Relaxed structures from a DFT study of gaseous PhNO2; name: nitrobenzene

They can include metastable forms and fragments. An ion may have rearranged or come apart. Learned potentials proposed many of the starting structures.

The neutral form of the molecule with SMILES [O-][N+](=O)c1ccccc1 (6 C, 5 H, 1 N and 2 O atoms, singlet), relaxed in ωB97X-D3(BJ):
14
pbc="F F F"
O -2.856 -1.109 -0.392
N -2.332 -0.105 0.041
O -2.93 0.849 0.493
C -0.851 -0.038 0.015
C -0.141 -1.122 -0.493
C 1.252 -1.052 -0.514
C 1.905 0.086 -0.035
C 1.17 1.161 0.472
C -0.223 1.105 0.501
H -0.68 -1.995 -0.861
H 1.83 -1.892 -0.909
H 2.997 0.136 -0.056
H 1.684 2.049 0.848
H -0.825 1.927 0.89

The cation of the molecule with SMILES [O-][N+](=O)c1ccccc1 (6 C, 5 H, 1 N and 2 O atoms, charge +1, doublet), relaxed in ωB97X-D3(BJ):
14
pbc="F F F"
O -2.869 -1.13 -0.383
N -2.379 -0.116 0.047
O -2.947 0.846 0.498
C -0.888 -0.044 0.016
C -0.162 -1.112 -0.482
C 1.288 -1.035 -0.505
C 1.952 0.096 -0.037
C 1.201 1.156 0.458
C -0.25 1.092 0.488
H -0.684 -2.001 -0.852
H 1.848 -1.887 -0.902
H 3.043 0.149 -0.06
H 1.69 2.06 0.835
H -0.842 1.926 0.879

The anion of the molecule with SMILES [O-][N+](=O)c1ccccc1 (6 C, 5 H, 1 N and 2 O atoms, charge -1, doublet), relaxed in ωB97X-D3(BJ):
14
pbc="F F F"
O -2.863 -1.162 -0.395
N -2.287 -0.112 0.045
O -2.945 0.878 0.507
C -0.901 -0.044 0.018
C -0.135 -1.128 -0.489
C 1.252 -1.046 -0.512
C 1.925 0.094 -0.037
C 1.163 1.165 0.463
C -0.225 1.11 0.496
H -0.67 -2.007 -0.852
H 1.828 -1.891 -0.907
H 3.018 0.147 -0.058
H 1.669 2.062 0.837
H -0.828 1.933 0.882

The neutral form of the molecule with SMILES O=[N+]([O-])c1[c]cccc1 (6 C, 4 H, 1 N and 2 O atoms, doublet), relaxed in ωB97X-D3(BJ):
13
pbc="F F F"
O 2.958 -0.955 -0.222
N 2.379 0.1 -0.374
O 2.9 1.149 -0.683
C 0.918 0.114 -0.165
C 0.21 1.285 -0.318
C -1.15 1.395 -0.14
C -1.831 0.222 0.224
C -1.142 -0.986 0.387
C 0.239 -1.051 0.195
H -1.681 2.341 -0.271
H -2.913 0.256 0.382
H -1.689 -1.888 0.67
H 0.8 -1.98 0.316

The cation of the molecule with SMILES O=[N+]([O-])c1[c]cccc1 (6 C, 4 H, 1 N and 2 O atoms, charge +1, singlet), relaxed in ωB97X-D3(BJ):
13
pbc="F F F"
O 2.8 -0.62 -1.783
N 1.84 -0.172 -1.345
O 1.254 1.053 -1.775
C 0.828 -0.405 -0.367
C 0.249 0.789 -0.776
C -0.891 1.31 -0.245
C -1.41 0.474 0.782
C -0.827 -0.739 1.202
C 0.349 -1.245 0.63
H -1.367 2.244 -0.549
H -2.329 0.796 1.282
H -1.311 -1.303 2.002
H 0.816 -2.182 0.943

The anion of the molecule with SMILES O=[N+]([O-])c1[c]cccc1 (6 C, 4 H, 1 N and 2 O atoms, charge -1, singlet), relaxed in ωB97X-D3(BJ):
13
pbc="F F F"
O 2.54 -1.456 -0.904
N 2.268 -0.277 -0.68
O 3.097 0.604 -0.74
C 0.849 0.06 -0.303
C 0.385 1.351 -0.552
C -0.972 1.492 -0.146
C -1.735 0.48 0.441
C -1.176 -0.792 0.656
C 0.141 -1.012 0.267
H -1.473 2.463 -0.294
H -2.777 0.67 0.736
H -1.761 -1.596 1.117
H 0.615 -1.987 0.403
